Relaxed point defects in YF3 (P-3c1)

Each is one defect in a periodic cell, named by the atoms that it adds and removes. Nearby atoms may have rearranged, and its site needn't be the most stable one. Unless it was free, the lattice is the bulk crystal's, which may come from another functional.

O in place of one F atom (F53OY18, charge +1), loosely relaxed in r2SCAN:
72
Lattice="6.7654 0 -6.9504 -3.3827 5.859 -6.9504 3.3827 5.859 6.9504" pbc="T T T"
F 3.459 5.92 -12.613
F 4.603 4.21 -11.012
F 1.586 5.867 -10.916
F 2.153 7.803 -9.132
Y 4.487 7.828 -8.921
F 3.389 5.751 -8.845
Y 4.504 3.826 -8.713
Y 1.03 5.832 -8.696
F 5.935 1.983 -7.578
F 1.885 4.127 -7.478
F -1.138 5.5 -7.532
F 5.571 5.503 -7.474
F 5.513 10.101 -7.44
O 3.451 7.762 -6.926
F 1.093 6.385 -6.47
F 4.23 3.565 -6.424
F 4.804 7.794 -6.312
F 6.815 3.856 -5.779
F -0.026 3.921 -5.545
Y 5.544 1.967 -5.344
Y -1.043 5.904 -5.291
F 3.48 9.888 -5.283
Y 2.221 3.836 -5.23
F 3.485 5.711 -5.208
Y 5.756 5.738 -5.159
Y 5.743 9.882 -5.161
Y 2.154 7.845 -5.003
F 6.643 7.806 -4.842
F 3.399 1.957 -4.663
F -0.088 7.82 -4.703
F 7.416 2.045 -4.109
F 7.878 5.452 -4.054
F 1.166 5.616 -4.083
F 1.24 9.976 -4.072
F 0.776 1.997 -4.035
F 5.02 3.869 -3.98
F 4.076 7.818 -3.911
F 2.439 0.299 -2.986
F 2.487 3.666 -2.997
F -1.029 6.199 -2.974
F 8.544 7.759 -3.017
F 5.733 6.143 -2.903
F 5.808 9.448 -2.921
F -0.969 9.464 -2.942
F 1.676 7.785 -2.825
F -0.007 3.886 -2.155
F 3.314 9.731 -2.201
F 3.275 5.928 -2.033
F 6.769 3.992 -1.891
Y 1.19 1.976 -1.806
Y 4.434 3.96 -1.752
Y 7.883 5.897 -1.755
Y 0.983 5.89 -1.729
Y 4.542 7.828 -1.724
Y 1.045 9.698 -1.723
F 3.336 1.965 -1.392
F 6.751 7.798 -1.286
F -0.131 7.809 -1.197
F 2.135 4.186 -0.593
F 5.331 5.602 -0.495
F 2.595 7.935 -0.526
F 1.592 1.918 0.468
F 4.426 3.409 0.476
F 0.993 6.218 0.535
F 7.654 6.22 0.54
F 0.924 9.448 0.549
F 4.918 7.793 0.587
F 3.342 5.847 1.486
Y 2.278 3.847 1.663
Y 5.615 5.922 1.726
Y 2.152 7.84 1.694
F 3.408 5.875 4.904

O in place of one F atom (F53OY18, charge +3), loosely relaxed in r2SCAN:
72
Lattice="6.7654 0 -6.9504 -3.3827 5.859 -6.9504 3.3827 5.859 6.9504" pbc="T T T"
F 3.389 5.944 -12.384
F 4.615 4.243 -10.941
Y 4.555 7.83 -8.922
Y 1.017 5.801 -8.723
Y 4.496 3.86 -8.632
F 3.358 5.919 -8.611
F 5.885 1.818 -7.512
F 1.924 4.111 -7.467
F -1.323 5.622 -7.496
F 5.561 5.56 -7.452
F 5.707 10.245 -7.434
F 1.584 8.741 -6.858
O 3.255 8.488 -6.653
F 4.916 7.877 -6.47
F 4.198 3.53 -6.408
F 1.043 6.243 -6.438
F 3.589 9.82 -6.28
F 6.688 3.851 -5.809
F -0.028 3.926 -5.508
F 3.454 5.829 -5.34
Y -1.087 5.917 -5.278
Y 5.514 1.974 -5.242
Y 2.208 3.834 -5.235
Y 5.738 5.799 -5.177
Y 5.888 9.772 -5.076
F -0.075 7.89 -4.862
Y 2.086 7.531 -4.768
F 6.743 7.765 -4.743
F 3.39 1.976 -4.586
F 1.713 9.792 -4.442
F 7.54 2.175 -4.127
F 4.894 4.007 -4.068
F 4.127 8.156 -4.056
F 4.549 11.33 -4.075
F 0.835 2.004 -4.028
F 1.139 5.612 -4.005
F 7.755 5.385 -3.942
F 2.399 3.671 -2.959
F -1.009 6.252 -2.961
F 8.596 7.821 -2.967
F -0.831 9.425 -2.97
F 5.66 6.168 -2.862
F 5.851 9.536 -2.839
F 5.465 1.868 -2.714
F 1.601 7.853 -2.73
F 3.246 5.997 -2.363
F 3.26 9.697 -1.971
F 0.035 3.883 -1.918
F 6.781 3.942 -1.864
Y 4.389 4.015 -1.919
Y 1.166 1.903 -1.77
Y 7.908 5.954 -1.73
Y 4.538 7.837 -1.693
Y 1.049 5.904 -1.597
Y 0.996 9.776 -1.645
F 3.376 1.955 -1.425
F 6.728 7.794 -1.281
F -0.11 7.816 -1.12
F 2.47 4.3 -0.493
F 2.595 7.619 -0.487
F 5.078 5.508 -0.404
F 1.522 1.997 0.449
F 7.51 6.178 0.559
F 4.881 7.799 0.598
F 1.02 9.41 0.599
F 1.006 6.085 0.661
Y 2.075 3.872 1.714
Y 2.245 7.8 1.739
F 3.33 5.761 1.761
Y 5.578 6.016 1.797
F 5.742 6.069 4.029
F 3.364 5.879 4.71

O in place of one F atom (F53OY18, atomic moments summing to 0.8 μB), loosely relaxed in r2SCAN:
72
Lattice="6.7654 0 -6.9504 -3.3827 5.859 -6.9504 3.3827 5.859 6.9504" pbc="T T T"
F 3.392 5.855 -12.162
Y 4.557 3.835 -8.696
Y 1.048 5.851 -8.696
Y 4.547 7.888 -8.691
F 3.393 5.852 -8.643
F 5.979 2.256 -7.489
F 1.845 4.047 -7.504
F -1.042 5.428 -7.503
F 5.739 5.41 -7.488
F 2.581 8.071 -7.491
F 5.253 9.912 -7.49
F 4.152 3.653 -6.42
F 1.082 6.258 -6.412
F 4.89 7.645 -6.423
F 0.003 3.904 -5.661
O 6.768 3.904 -5.651
F 3.385 9.762 -5.657
Y 5.579 1.996 -5.209
Y 2.219 3.829 -5.215
Y -1.041 5.86 -5.216
F 3.38 5.852 -5.212
Y 5.711 5.887 -5.208
Y 2.215 7.871 -5.214
Y 5.608 9.696 -5.214
F 3.375 1.95 -4.722
F 0.009 7.8 -4.723
F 6.772 7.821 -4.723
F 0.829 2.181 -4.032
F 7.581 2.209 -4.026
F 4.894 4.047 -4.027
F -1.902 4.05 -4.033
F 1.082 5.48 -4.033
F 7.829 5.455 -4.027
F 4.213 8.03 -4.039
F 1.469 9.911 -4.04
F 4.471 11.347 -4.04
F 2.295 0.37 -2.924
F 5.297 1.792 -2.914
F 2.575 3.691 -2.922
F -1.096 6.239 -2.922
F 5.676 6.235 -2.914
F 8.679 7.642 -2.922
F 1.915 7.655 -2.924
F -0.816 9.544 -2.913
F 5.945 9.545 -2.925
F 0.002 3.903 -2.263
F 3.386 9.763 -2.264
F 6.768 3.904 -2.221
Y 1.169 2.023 -1.746
Y 4.563 3.836 -1.741
Y 7.813 5.848 -1.741
Y 1.05 5.852 -1.746
F 3.378 5.853 -1.692
Y 4.547 7.884 -1.744
Y 1.178 9.696 -1.746
F 3.384 1.952 -1.295
F 0.003 7.808 -1.294
F 6.77 7.811 -1.295
F 2.589 8.098 -0.552
F 1.821 4.042 -0.538
F 5.705 5.448 -0.541
F 1.527 1.762 0.531
F 4.181 3.659 0.526
F 1.096 6.296 0.531
F 7.849 6.266 0.526
F 4.885 7.652 0.538
F 0.806 9.521 0.538
Y 2.25 3.827 1.742
F 3.384 5.864 1.738
Y 5.714 5.863 1.737
Y 2.216 7.882 1.735
F 3.386 5.864 5.257

O in place of one F atom (F53OY18, charge +2, atomic moments summing to 0.9 μB), loosely relaxed in r2SCAN:
72
Lattice="6.7654 0 -6.9504 -3.3827 5.859 -6.9504 3.3827 5.859 6.9504" pbc="T T T"
F 3.453 5.952 -12.652
F 4.553 4.282 -10.982
F 1.592 5.853 -10.917
Y 4.514 7.798 -9.029
Y 4.513 3.818 -8.698
Y 1.024 5.821 -8.697
F 3.407 5.782 -8.724
F 5.914 1.964 -7.587
F 1.86 4.121 -7.46
F -1.112 5.508 -7.533
F 5.594 5.507 -7.438
F 5.593 10.116 -7.413
O 3.403 7.723 -6.9
F 1.145 6.43 -6.487
F 4.235 3.567 -6.41
F 4.727 7.822 -6.445
F 6.821 3.825 -5.777
F -0.015 3.94 -5.479
F 3.505 5.79 -5.37
Y 5.518 1.958 -5.35
Y -1.066 5.908 -5.306
F 3.498 9.824 -5.345
Y 2.231 3.839 -5.23
Y 5.804 5.698 -5.125
Y 5.794 9.929 -5.117
Y 2.1 7.837 -4.893
F 6.588 7.809 -4.934
F 3.399 1.952 -4.658
F -0.125 7.811 -4.681
F 7.449 2.016 -4.17
F 1.243 5.674 -4.088
F 1.25 9.945 -4.069
F 0.755 1.976 -4.021
F 4.999 3.901 -3.975
F 7.884 5.415 -4.03
F 4.098 7.787 -3.929
F 2.443 0.273 -2.991
F 2.468 3.666 -3.002
F -0.996 6.178 -2.969
F 8.488 7.777 -3.041
F 5.784 6.119 -2.875
F -0.98 9.45 -2.937
F 5.81 9.46 -2.89
F 1.638 7.798 -2.763
F 5.562 1.948 -2.286
F 3.303 9.708 -2.198
F 0.005 3.884 -2.118
F 3.285 5.928 -2.095
Y 1.207 1.962 -1.827
F 6.793 3.937 -1.716
Y 4.412 3.95 -1.742
Y 1.005 5.893 -1.7
Y 7.899 5.91 -1.738
Y 4.542 7.819 -1.71
Y 1.034 9.705 -1.687
F 3.359 1.959 -1.425
F 6.751 7.795 -1.252
F -0.167 7.806 -1.155
F 2.202 4.205 -0.592
F 5.278 5.618 -0.49
F 2.598 7.886 -0.507
F 1.624 1.929 0.428
F 4.484 3.364 0.477
F 1.016 6.168 0.571
F 7.638 6.189 0.551
F 4.908 7.799 0.613
F 0.99 9.48 0.587
F 3.355 5.823 1.503
Y 2.292 3.84 1.645
Y 5.616 5.909 1.731
Y 2.187 7.825 1.693
F 3.406 5.874 4.888

One interstitial Li atom (F54LiY18, charge +1), loosely relaxed in r2SCAN:
73
Lattice="6.7654 0 -6.9504 -3.3827 5.859 -6.9504 3.3827 5.859 6.9504" pbc="T T T"
F 3.345 5.862 -12.012
F 2.601 4.113 -9.876
F 5.254 6.043 -9.876
F 2.264 7.397 -9.883
Y 1.162 5.709 -8.746
Y 4.427 7.837 -8.684
Y 4.538 3.942 -8.648
F 3.371 5.861 -8.146
F 5.877 2.284 -7.493
F 1.822 3.932 -7.488
F -0.857 5.414 -7.518
F 5.82 5.472 -7.485
F 2.472 8.245 -7.515
F 5.214 9.77 -7.485
Li -0.021 7.812 -6.812
F 1.164 6.378 -6.498
F 4.138 3.686 -6.408
F 4.742 7.558 -6.405
F -0.003 3.876 -5.677
F 6.741 3.898 -5.676
F 3.385 9.755 -5.679
Y 5.602 2.008 -5.191
Y 2.202 3.824 -5.192
Y 5.669 5.829 -5.211
Y 5.591 9.716 -5.208
Y -1.15 5.721 -5.145
F 3.366 5.81 -5.074
Y 2.35 7.851 -5.141
F -0.014 7.802 -4.848
F 6.761 7.793 -4.827
F 3.374 1.933 -4.675
F 7.737 2.308 -4.069
F 0.871 5.537 -4.069
F 1.516 9.688 -4.058
F 0.948 2.299 -4.038
F -1.896 3.813 -4.012
F 4.895 3.858 -4.04
F 7.636 5.565 -4.011
F 4.385 8.142 -4.018
F 4.276 11.371 -4.04
F 2.584 4.111 -2.933
F 5.252 6.034 -2.928
F 2.263 7.367 -2.922
F -0.049 3.907 -2.281
F 6.793 3.92 -2.286
F 3.384 9.699 -2.285
Y 0.983 1.961 -1.796
Y 4.594 3.99 -1.791
F 3.375 1.937 -1.657
Y 1.128 5.752 -1.73
Y 7.916 5.783 -1.692
Y 4.44 7.804 -1.696
Y 1.192 9.789 -1.731
F -0.006 7.79 -1.617
F 6.757 7.793 -1.643
F 3.364 5.829 -1.191
F 1.754 3.846 -0.56
F 5.811 5.46 -0.547
F 2.473 8.141 -0.533
F 1.546 1.611 0.449
F 4.026 3.682 0.461
F 7.895 6.258 0.546
F 4.855 7.576 0.545
F 1.218 6.152 0.555
F 0.796 9.664 0.551
Y 2.243 7.846 1.743
Y 2.148 3.965 1.811
Y 5.708 5.824 1.757
F 3.407 5.857 1.898
F 2.606 4.108 4.025
F 5.281 6.028 4.017
F 2.265 7.375 4.025
F 3.394 5.834 5.749

One interstitial Li atom (F54LiY18, charge -1), loosely relaxed in r2SCAN:
73
Lattice="6.7654 0 -6.9504 -3.3827 5.859 -6.9504 3.3827 5.859 6.9504" pbc="T T T"
F 3.206 5.817 -11.982
F 4.739 3.671 -10.915
F 2.191 7.385 -9.883
Y 1.141 5.672 -8.813
Y 4.458 4.016 -8.665
Y 4.481 7.585 -8.721
F 3.241 5.825 -8
F -0.795 5.433 -7.658
F 5.823 2.38 -7.542
F 1.816 3.78 -7.502
F 5.811 5.635 -7.535
F 2.307 8.231 -7.438
F 5.258 9.838 -7.439
Li -0.298 7.003 -6.799
F 1.353 6.112 -6.449
F 4.54 7.494 -6.368
F 4.188 3.973 -6.342
F 6.77 3.885 -5.734
F 3.381 9.737 -5.701
F -0.102 3.996 -5.58
Y 5.605 1.982 -5.267
Y 5.598 9.662 -5.255
Y 2.11 3.946 -5.217
Y 5.603 5.735 -5.208
Y 2.343 7.812 -5.189
F 0.047 7.898 -5.24
F 6.735 7.695 -4.994
F 3.33 1.985 -4.924
F 3.38 5.823 -4.813
Y -1.347 5.804 -4.518
F 7.742 2.155 -4.151
F 0.891 2.377 -4.084
F 1.507 9.71 -4.065
F 4.229 11.384 -4.115
F 4.99 3.793 -4.018
F 1.013 5.521 -4.009
F 7.604 5.469 -4.023
F 4.384 8.12 -4.017
F 2.639 3.853 -2.972
F 5.328 6.006 -2.97
F -0.424 7.065 -2.948
F 2.157 7.527 -2.888
F 5.872 9.934 -2.931
F -0.075 4.027 -2.3
F 3.375 9.677 -2.329
F 6.825 3.766 -2.234
Y 0.971 2.031 -1.831
Y 4.595 3.896 -1.763
Y 7.909 5.713 -1.76
Y 1.1 5.893 -1.688
Y 4.468 7.776 -1.741
F 6.738 7.76 -1.697
Y 1.184 9.758 -1.671
F 3.372 1.893 -1.483
F 3.354 5.827 -1.422
F 0.139 7.913 -0.939
F 1.789 3.838 -0.603
F 5.876 5.47 -0.644
F 2.56 8.192 -0.515
F 1.302 1.537 0.402
F 7.925 6.291 0.444
F 4.101 4.168 0.491
F 4.665 7.421 0.518
F 1.426 6.047 0.566
F 0.838 9.773 0.608
Y 2.202 3.984 1.734
Y 5.629 5.775 1.703
Y 2.267 7.886 1.719
F 3.361 5.896 2.149
F 5.365 6.176 3.929
F 2.603 3.945 4.02
F 2.237 7.371 4.002
F 3.408 5.839 5.6

One interstitial Li atom (F54LiY18, charge -3), loosely relaxed in r2SCAN:
73
Lattice="6.7654 0 -6.9504 -3.3827 5.859 -6.9504 3.3827 5.859 6.9504" pbc="T T T"
F 3.367 5.833 -12.24
F 1.147 5.56 -10.995
F 4.232 7.813 -10.919
F 3.399 5.785 -9.127
Y 4.412 3.766 -8.709
Y 1.15 6.079 -8.671
Y 4.581 7.625 -8.666
F 2.12 4.124 -7.575
F 5.397 5.526 -7.512
F 6.161 1.831 -7.393
F -1.546 5.617 -7.367
F 2.643 7.489 -7.409
F 5.69 10.216 -7.408
F 4.303 3.257 -6.581
F 0.869 6.033 -6.421
F 4.854 7.787 -6.272
F 3.434 5.557 -5.877
F 3.427 9.936 -5.876
F -0.029 3.829 -5.572
F 6.855 3.878 -5.482
Y 5.685 5.836 -5.254
Y 5.597 1.948 -5.191
Y 2.211 3.752 -5.242
Y -1.063 5.897 -5.172
Y 5.55 9.704 -5.164
F 3.348 1.893 -4.728
Y 2.486 7.15 -4.717
F 0.173 7.78 -4.686
F 6.679 7.719 -4.547
F 4.594 3.969 -4.346
F 0.915 5.415 -4.094
F 0.739 1.973 -4.014
F -1.904 4.13 -3.942
F 3.868 8.699 -3.935
F 1.263 10.163 -3.903
F 6.233 5.358 -3.139
F 2.369 3.427 -2.967
F 5.897 9.517 -2.969
F 2.471 0.483 -2.875
F 5.323 1.937 -2.947
F -0.927 6.227 -2.891
F -0.918 9.367 -2.854
F 8.611 7.776 -2.828
F 1.836 7.828 -2.702
Y 4.149 4.714 -2.318
F -0.071 3.832 -1.992
F 3.3 10.058 -1.938
Y 1.263 1.945 -1.655
Y 1.077 5.812 -1.745
Y 7.898 5.813 -1.745
Y 4.361 8.067 -1.73
F 6.984 3.678 -1.636
Y 1.021 9.743 -1.6
F 6.598 7.661 -1.543
F 3.436 2.009 -1.172
F 3.227 6.225 -1.061
F -0.052 7.795 -1.149
F 5.621 5.503 -0.659
F 1.939 4.101 -0.54
F 2.497 8.333 -0.41
Li 5.8 3.437 -0.256
F 7.718 6.333 0.497
F 4.956 7.751 0.502
F 4.285 3.758 0.571
F 0.941 6.278 0.558
F 1.655 1.944 0.673
F 0.771 9.372 0.774
F 3.434 5.933 1.411
Y 5.647 5.87 1.712
Y 2.464 3.833 1.768
Y 2.144 7.794 1.813
F 1.622 5.618 2.912
F 3.402 5.883 4.835

One interstitial Li atom (F54LiY18, charge -2, atomic moments summing to 0.8 μB), loosely relaxed in r2SCAN:
73
Lattice="6.7654 0 -6.9504 -3.3827 5.859 -6.9504 3.3827 5.859 6.9504" pbc="T T T"
F 3.518 5.997 -13.088
F 4.735 3.958 -11.039
F 0.996 5.585 -10.865
Y 4.355 7.071 -9.041
Y 4.538 3.803 -8.66
Y 0.906 5.753 -8.591
F 3.034 5.667 -7.991
F 6.032 2.299 -7.465
F -1.071 5.401 -7.488
F 5.681 5.482 -7.547
F 1.554 3.852 -7.366
F 5.456 10.123 -7.347
F 2.379 8.247 -7.236
Li 3.962 9.165 -7.103
F 4.672 7.554 -6.496
F 4.07 3.506 -6.45
F 1.049 6.208 -6.343
F 6.729 3.98 -5.622
F -0.018 4.02 -5.41
F 3.47 5.681 -5.377
F 3.63 9.654 -5.375
Y -1.182 5.998 -5.256
Y 2.234 3.78 -5.17
Y 5.681 5.957 -5.185
Y 5.671 1.975 -5.139
Y 2.287 7.658 -5.063
Y 5.962 10.165 -4.965
F 0.093 7.928 -4.84
F 6.645 7.897 -4.685
F 3.401 1.934 -4.599
F 7.777 2.294 -4.136
F 1.494 9.883 -4.112
F 0.856 2.2 -4.04
F 4.888 3.966 -4.027
F 1.566 5.634 -3.951
F 7.764 5.602 -4.043
F 4.181 7.573 -3.885
F -0.63 6.281 -3.147
F 2.219 0.346 -2.887
F 2.604 3.659 -2.862
F 8.697 7.684 -2.899
F 5.669 5.96 -2.766
F 1.858 7.771 -2.791
F 5.787 9.526 -2.783
F 5.459 1.782 -2.728
F -0.001 3.977 -2.348
F 3.279 9.703 -2.259
F 6.95 3.742 -2.06
Y 1.163 2.125 -1.755
Y 4.66 3.842 -1.754
Y 7.898 5.798 -1.768
Y 1.064 5.932 -1.708
Y 4.52 7.842 -1.682
Y 1.025 9.725 -1.737
F 3.402 5.84 -1.63
F 6.727 7.685 -1.367
F -0.164 7.857 -1.363
F 3.409 1.942 -1.331
F 1.689 4.151 -0.556
F 5.973 5.205 -0.415
F 2.65 7.996 -0.433
F 3.997 4.013 0.4
F 1.681 1.967 0.455
F 0.9 9.42 0.525
F 7.824 6.326 0.646
F 0.996 6.357 0.567
F 4.978 7.465 0.554
Y 2.225 3.94 1.713
Y 5.766 5.802 1.805
Y 2.169 7.923 1.793
F 3.336 5.948 1.872
F 2.595 4.007 3.957
F 3.418 5.986 5.177

One interstitial Li atom (F54LiY18, atomic moments summing to 0.7 μB), loosely relaxed in r2SCAN:
73
Lattice="6.7654 0 -6.9504 -3.3827 5.859 -6.9504 3.3827 5.859 6.9504" pbc="T T T"
F 3.382 5.905 -12.386
F 4.315 7.977 -11.085
F 4.661 4.071 -11.027
F 1.155 5.578 -10.991
Y 4.414 7.382 -8.849
Y 4.535 3.877 -8.705
Y 0.972 5.751 -8.656
F 3.123 5.683 -8.072
F 6.022 2.278 -7.467
F -1.053 5.33 -7.455
F 5.617 5.538 -7.547
F 1.601 3.91 -7.384
F 2.601 8.096 -7.334
F 5.322 10.205 -7.289
Li 3.662 9.53 -7.152
F 4.119 3.534 -6.445
F 0.994 6.273 -6.39
F 4.989 7.798 -6.349
F 6.745 3.954 -5.613
F -0.012 3.955 -5.404
F 3.47 5.799 -5.402
F 3.468 9.689 -5.395
Y 5.571 2.04 -5.213
Y 2.244 3.808 -5.189
Y -1.093 5.929 -5.238
Y 5.721 5.944 -5.172
Y 2.211 7.721 -5.086
Y 5.772 9.721 -5.084
F 0.025 7.841 -4.691
F 3.403 1.968 -4.557
F 6.781 7.808 -4.528
F 0.907 2.104 -4.068
F 7.845 5.574 -4.069
F 1.4 9.901 -4.077
F 4.833 3.999 -4.044
F 1.442 5.64 -4.036
F 4.244 7.743 -3.946
F -0.758 6.172 -3.047
F 2.543 3.727 -2.874
F 5.517 1.711 -2.831
F 5.674 6.001 -2.799
F 1.948 7.717 -2.808
F 5.815 9.63 -2.812
F 0.003 3.949 -2.304
F 3.326 9.715 -2.316
F 6.888 3.779 -2.124
Y 1.167 2.093 -1.763
Y 4.586 3.836 -1.777
Y 7.908 5.871 -1.817
Y 1.102 9.707 -1.763
Y 1.068 5.893 -1.721
Y 4.525 7.864 -1.706
F 3.42 5.835 -1.605
F 6.764 7.786 -1.46
F 3.427 1.933 -1.41
F -0.092 7.856 -1.408
F 1.766 4.106 -0.516
F 5.869 5.183 -0.417
F 2.658 8.058 -0.45
F 1.626 1.816 0.455
F 4.093 3.649 0.463
F 0.969 6.375 0.531
F 7.719 6.456 0.536
F 5.025 7.527 0.524
F 0.815 9.387 0.539
Y 2.25 3.85 1.744
F 3.361 5.877 1.678
Y 5.747 5.875 1.829
Y 2.207 7.874 1.767
F 2.543 3.942 4.029
F 2.045 7.698 4.044
F 5.651 6.15 4.077
F 3.441 5.941 5.297

One interstitial Ag atom (AgF54Y18, charge +1), loosely relaxed in r2SCAN:
73
Lattice="6.7654 0 -6.9504 -3.3827 5.859 -6.9504 3.3827 5.859 6.9504" pbc="T T T"
F 3.414 5.847 -11.694
Y 4.571 3.831 -8.68
Y 1.062 5.851 -8.687
F 3.396 5.853 -8.708
Y 4.568 7.876 -8.688
F 6.023 2.193 -7.524
F 1.947 4.052 -7.507
F -1.081 5.405 -7.527
F 5.68 5.505 -7.506
F 2.568 8.01 -7.504
F 5.243 9.953 -7.527
F 4.247 3.69 -6.38
F 1.1 6.197 -6.378
F 4.852 7.676 -6.378
F 0.019 3.892 -5.736
F 6.787 3.906 -5.735
F 3.391 9.763 -5.724
Y 5.728 5.832 -5.254
Y 2.22 3.844 -5.25
F 3.397 5.855 -5.196
Y 2.246 7.879 -5.25
Y 5.564 2.132 -5.112
Y -0.917 5.838 -5.11
Y 5.542 9.594 -5.107
F 3.364 1.983 -4.748
F 0.058 7.819 -4.75
F 6.771 7.759 -4.745
F 0.803 2.241 -4.02
F 7.567 2.281 -4.008
F -1.768 4.021 -4.001
F 4.91 4.074 -4.002
F 1.095 5.428 -4
F 7.823 5.412 -4.022
F 4.187 8.051 -4.001
F 1.562 9.907 -4.023
F 4.421 11.259 -4.008
F 2.392 0.455 -2.934
F 5.237 1.799 -2.914
F 2.612 3.661 -2.935
F -1.036 6.29 -2.915
F 5.691 6.269 -2.934
F 1.891 7.629 -2.937
F 8.581 7.674 -2.931
F -0.773 9.432 -2.931
F 5.999 9.474 -2.916
F 0.029 3.941 -2.175
F 6.736 3.887 -2.19
F 3.434 9.73 -2.195
Y 1.261 2.109 -1.825
Y 7.711 5.872 -1.829
Y 1.232 9.583 -1.829
Y 4.542 3.826 -1.689
Y 1.068 5.866 -1.686
F 3.399 5.858 -1.729
Y 4.574 7.867 -1.685
F 3.409 1.943 -1.207
F 0.012 7.802 -1.212
F 6.776 7.814 -1.21
F 1.956 4.034 -0.556
F 5.703 5.503 -0.561
F 2.547 8.029 -0.56
Ag 0.005 11.708 0.008
F 1.546 1.751 0.584
F 4.238 3.697 0.57
F 1.118 6.212 0.567
F 7.868 6.303 0.59
F 4.844 7.648 0.568
F 0.77 9.504 0.594
Y 2.23 3.829 1.745
Y 2.232 7.875 1.747
F 3.399 5.852 1.778
Y 5.737 5.86 1.751
F 3.409 5.855 4.76

One interstitial Ag atom (AgF54Y18, charge +3, atomic moments summing to 1.9 μB), loosely relaxed in r2SCAN:
73
Lattice="6.7654 0 -6.9504 -3.3827 5.859 -6.9504 3.3827 5.859 6.9504" pbc="T T T"
F 3.324 5.867 -11.855
F 3.368 5.853 -8.871
Y 4.487 3.886 -8.711
Y 1.024 5.844 -8.676
Y 4.561 7.808 -8.716
F -1.045 5.316 -7.572
F 2.005 4.075 -7.521
F 5.595 5.592 -7.513
F 2.55 7.936 -7.503
F 6.111 1.939 -7.449
F 5.327 10.267 -7.431
Ag -3.369 5.857 -6.941
F 4.31 3.659 -6.401
F 4.861 7.786 -6.422
F 1.099 6.145 -6.341
F 6.782 3.898 -5.753
F 3.385 9.782 -5.783
F 0.027 3.854 -5.746
Y 2.242 3.881 -5.276
F 3.416 5.865 -5.282
Y 5.72 5.865 -5.275
Y 2.228 7.894 -5.277
Y -0.813 5.777 -5.08
Y 5.501 2.201 -5.033
Y 5.457 9.548 -5.041
F 6.839 7.8 -4.877
F -0.004 7.844 -4.841
F 3.315 2.031 -4.706
F 0.814 2.303 -4.002
F 7.571 2.252 -4.041
F -1.815 4.034 -4.037
F 4.927 4.134 -3.974
F 1.113 5.377 -3.964
F 7.789 5.44 -4.007
F 4.154 8.01 -4.03
F 1.592 9.876 -4.046
F 4.417 11.264 -3.992
F 5.68 6.336 -2.967
F 1.866 7.577 -2.958
F 2.373 0.448 -2.941
F 5.202 1.834 -2.885
F 2.639 3.701 -2.901
F -0.998 6.272 -2.923
F 8.608 7.679 -2.894
F 5.979 9.411 -2.93
F -0.778 9.461 -2.89
F 3.478 9.681 -2.226
F -0.046 3.914 -2.055
F 6.796 3.868 -2.091
Y 1.334 2.164 -1.891
Y 7.606 5.936 -1.851
Y 1.293 9.511 -1.9
Y 4.564 3.818 -1.653
Y 1.074 5.848 -1.654
Y 4.549 7.83 -1.654
F 3.377 5.846 -1.649
F 0.009 7.815 -1.179
F 6.765 7.859 -1.186
F 3.408 1.929 -1.149
F 5.694 5.566 -0.59
F 1.93 3.927 -0.509
F 2.482 8.053 -0.53
F 1.467 1.446 0.5
F 0.681 9.774 0.517
F 4.242 3.776 0.572
F 1.198 6.121 0.583
F 7.838 6.397 0.641
F 4.786 7.636 0.591
Y 5.766 5.866 1.744
Y 2.231 3.906 1.785
Y 2.307 7.826 1.78
F 3.424 5.859 1.942
F 3.468 5.846 4.924

One interstitial Ag atom (AgF54Y18, charge -1), loosely relaxed in r2SCAN:
73
Lattice="6.7654 0 -6.9504 -3.3827 5.859 -6.9504 3.3827 5.859 6.9504" pbc="T T T"
F 3.275 5.844 -11.37
Y 4.587 3.876 -8.717
Y 1.067 5.814 -8.709
Y 4.53 7.895 -8.713
F 3.395 5.866 -8.518
F 5.976 2.474 -7.522
F 1.833 4.046 -7.482
F -0.81 5.31 -7.489
F 5.75 5.417 -7.496
F 2.602 8.138 -7.502
F 5.099 9.827 -7.527
F 4.153 3.688 -6.4
F 1.154 6.296 -6.407
F 4.879 7.603 -6.416
F 0.019 3.893 -5.6
F 6.795 3.92 -5.62
F 3.383 9.774 -5.649
Y 5.592 2.045 -5.153
Y 2.224 3.845 -5.206
Y -0.993 5.889 -5.166
F 3.404 5.862 -5.183
Y 5.731 5.86 -5.22
Y 2.25 7.886 -5.219
Y 5.608 9.701 -5.147
F 0.076 7.8 -4.653
F 6.73 7.801 -4.658
F 3.386 1.991 -4.634
F 7.632 2.208 -4.076
F -1.883 4.029 -4.065
F 7.884 5.529 -4.06
F 1.439 9.929 -4.063
F 0.847 2.126 -4.046
F 4.857 4.061 -4.03
F 1.119 5.515 -4.03
F 4.232 8.039 -4.031
F 4.32 11.306 -4.021
F 2.318 0.361 -2.865
F 5.353 1.794 -2.9
F 2.566 3.707 -2.926
F -1.107 6.209 -2.904
F 5.687 6.229 -2.925
F 1.948 7.672 -2.919
F 8.631 7.748 -2.908
F -0.849 9.426 -2.925
F 5.925 9.59 -2.884
F 6.747 3.929 -2.306
F 0.043 3.954 -2.321
F 3.387 9.706 -2.28
Y 1.182 2.076 -1.791
F 3.401 5.859 -1.769
Y 7.81 5.862 -1.803
Y 1.184 9.712 -1.802
Y 4.561 3.842 -1.74
Y 1.07 5.882 -1.742
Y 4.563 7.873 -1.727
F 3.416 1.949 -1.352
F 0.005 7.808 -1.327
F 6.778 7.832 -1.32
F 1.887 4.13 -0.557
F 5.657 5.447 -0.549
F 2.642 8.005 -0.527
Ag 0.07 0.043 0.003
F 1.786 1.95 0.549
F 4.187 3.61 0.528
F 1.027 6.31 0.543
F 4.974 7.687 0.548
F 0.81 9.279 0.549
F 7.668 6.375 0.582
F 3.388 5.869 1.564
Y 2.273 3.833 1.756
Y 5.709 5.898 1.76
Y 2.191 7.865 1.756
F 3.306 5.814 4.413
